Relaxed structures: V4AuAlC2

Films of V4AuAlC2 with (11-20) faces were cut to different thicknesses. Each has the bulk's composition, and bare surfaces. The in-plane lattice was held at the bulk's, and all atoms relaxed.

The (11-20) surface of V4AuAlC2 (P-6m2), 4.3 Å film, relaxed in r2SCAN:
24
Lattice="13.1601 0 0 0 5.0503 0 0 0 15.8994" pbc="T T F"
Au 0 2.263 6.267
C 3.312 4.243 6.485
C 9.848 4.243 6.485
Al 6.58 1.05 6.608
V 2.037 0.585 6.788
V 11.124 0.585 6.788
V 4.51 2.748 6.804
V 8.651 2.748 6.804
V 4.404 0.095 7.95
V 8.756 0.095 7.95
C 3.243 1.693 7.95
C 9.917 1.693 7.95
V 2.265 3.413 7.95
V 10.895 3.413 7.95
Al 6.58 3.729 7.95
Au 0 4.491 7.95
V 2.037 0.585 9.111
V 11.124 0.585 9.111
V 4.51 2.748 9.095
V 8.651 2.748 9.095
Al 6.58 1.05 9.292
C 3.312 4.243 9.415
C 9.848 4.243 9.415
Au 0 2.263 9.633

The (11-20) surface of V4AuAlC2 (P-6m2), 4.3 Å film, relaxed in PBEsol:
24
Lattice="13.085 0 0 0 5.0221 0 0 0 15.8994" pbc="T T F"
Au 0 2.285 6.405
C 3.295 4.208 6.497
C 9.79 4.208 6.497
Al 6.543 1 6.599
V 2.052 0.609 6.793
V 11.033 0.609 6.793
V 4.495 2.718 6.808
V 8.59 2.718 6.808
V 4.382 0.074 7.95
V 8.703 0.074 7.95
C 3.253 1.681 7.95
C 9.832 1.681 7.95
V 2.241 3.377 7.95
V 10.844 3.377 7.95
Al 6.543 3.678 7.95
Au 0 4.588 7.95
V 2.052 0.609 9.106
V 11.033 0.609 9.106
V 4.495 2.718 9.091
V 8.59 2.718 9.091
Al 6.543 1 9.301
C 3.295 4.208 9.403
C 9.79 4.208 9.403
Au 0 2.285 9.495

The (11-20) surface of V4AuAlC2 (P-6m2), 5.8 Å film, relaxed in r2SCAN:
32
Lattice="13.1601 0 0 0 5.0503 0 0 0 17.3492" pbc="T T F"
Au 0 2.416 6.413
C 3.325 4.2 6.408
C 9.835 4.2 6.408
Al 6.58 0.916 6.599
V 2.137 0.588 6.674
V 11.023 0.588 6.674
V 4.505 2.707 6.745
V 8.655 2.707 6.745
V 4.372 0.024 7.927
V 8.788 0.024 7.927
C 3.256 1.682 7.886
C 9.904 1.682 7.886
V 2.255 3.402 7.903
V 10.905 3.402 7.903
Au 0 4.93 7.925
Al 6.58 3.569 8.037
Al 6.58 1.043 9.312
V 2.255 0.876 9.446
V 10.905 0.876 9.446
Au 0 2.405 9.424
V 4.372 2.549 9.422
V 8.788 2.549 9.422
C 3.256 4.207 9.463
C 9.904 4.207 9.463
V 4.505 0.181 10.604
V 8.655 0.181 10.604
V 2.137 3.113 10.675
V 11.023 3.113 10.675
Al 6.58 3.441 10.751
C 3.325 1.675 10.941
C 9.835 1.675 10.941
Au 0 4.942 10.936

The (11-20) surface of V4AuAlC2 (P-6m2), 5.8 Å film, relaxed in PBEsol:
32
Lattice="13.085 0 0 0 5.0221 0 0 0 17.3492" pbc="T T F"
C 3.296 4.176 6.441
C 9.789 4.176 6.441
Au 0 2.445 6.521
Al 6.543 0.892 6.599
V 2.159 0.631 6.659
V 10.926 0.631 6.659
V 4.449 2.655 6.709
V 8.636 2.655 6.709
V 4.356 0.015 7.93
V 8.73 0.015 7.93
C 3.258 1.674 7.912
C 9.827 1.674 7.912
V 2.235 3.371 7.931
V 10.85 3.371 7.931
Au 0 4.963 7.876
Al 6.543 3.485 7.995
V 2.235 0.86 9.418
V 10.85 0.86 9.418
Al 6.543 0.974 9.354
V 4.356 2.526 9.419
V 8.73 2.526 9.419
C 3.258 4.185 9.437
C 9.827 4.185 9.437
Au 0 2.452 9.473
V 4.449 0.144 10.64
V 8.636 0.144 10.64
V 2.159 3.142 10.69
V 10.926 3.142 10.69
Al 6.543 3.403 10.75
Au 0 4.956 10.828
C 3.296 1.665 10.908
C 9.789 1.665 10.908

The (11-20) surface of V4AuAlC2 (P-6m2), 7.2 Å film, relaxed in r2SCAN:
40
Lattice="13.1601 0 0 0 5.0503 0 0 0 18.7989" pbc="T T F"
Au 0 2.499 6.303
C 3.294 4.215 6.413
C 9.866 4.215 6.413
V 2.071 0.574 6.683
V 11.089 0.574 6.683
Al 6.58 0.937 6.689
V 4.478 2.734 6.726
V 8.682 2.734 6.726
C 3.252 1.673 7.847
C 9.908 1.673 7.847
V 4.384 0.01 7.916
V 8.776 0.01 7.916
V 2.206 3.382 7.905
V 10.954 3.382 7.905
Al 6.58 3.508 8.005
Au 0 4.952 7.986
V 2.255 0.844 9.399
V 10.905 0.844 9.399
Al 6.58 0.919 9.399
Au 0 2.428 9.399
V 4.36 2.509 9.399
V 8.8 2.509 9.399
C 3.281 4.196 9.399
C 9.879 4.196 9.399
Al 6.58 3.508 10.794
Au 0 4.952 10.813
V 4.384 0.01 10.882
V 8.776 0.01 10.882
V 2.206 3.382 10.894
V 10.954 3.382 10.894
C 3.252 1.673 10.952
C 9.908 1.673 10.952
V 2.071 0.574 12.116
V 11.089 0.574 12.116
Al 6.58 0.937 12.109
V 4.478 2.734 12.073
V 8.682 2.734 12.073
C 3.294 4.215 12.385
C 9.866 4.215 12.385
Au 0 2.499 12.496

The (11-20) surface of V4AuAlC2 (P-6m2), 7.2 Å film, relaxed in PBEsol:
40
Lattice="13.085 0 0 0 5.0221 0 0 0 18.7989" pbc="T T F"
Au 0 2.518 6.38
C 3.268 4.195 6.443
C 9.817 4.195 6.443
V 2.078 0.618 6.679
V 11.007 0.618 6.679
Al 6.543 0.898 6.66
V 4.43 2.688 6.692
V 8.655 2.688 6.692
V 4.359 0.008 7.926
V 8.726 0.008 7.926
C 3.252 1.666 7.87
C 9.833 1.666 7.87
V 2.195 3.348 7.923
V 10.89 3.348 7.923
Al 6.543 3.449 7.985
Au 0 4.953 7.983
V 2.239 0.841 9.399
V 10.846 0.841 9.399
Al 6.543 0.892 9.399
Au 0 2.44 9.399
V 4.333 2.49 9.399
V 8.752 2.49 9.399
C 3.27 4.172 9.399
C 9.815 4.172 9.399
Al 6.543 3.449 10.814
Au 0 4.953 10.815
V 4.359 0.008 10.873
V 8.726 0.008 10.873
C 3.252 1.666 10.929
C 9.833 1.666 10.929
V 2.195 3.348 10.876
V 10.89 3.348 10.876
V 2.078 0.618 12.12
V 11.007 0.618 12.12
Al 6.543 0.898 12.139
V 4.43 2.688 12.107
V 8.655 2.688 12.107
Au 0 2.518 12.419
C 3.268 4.195 12.356
C 9.817 4.195 12.356
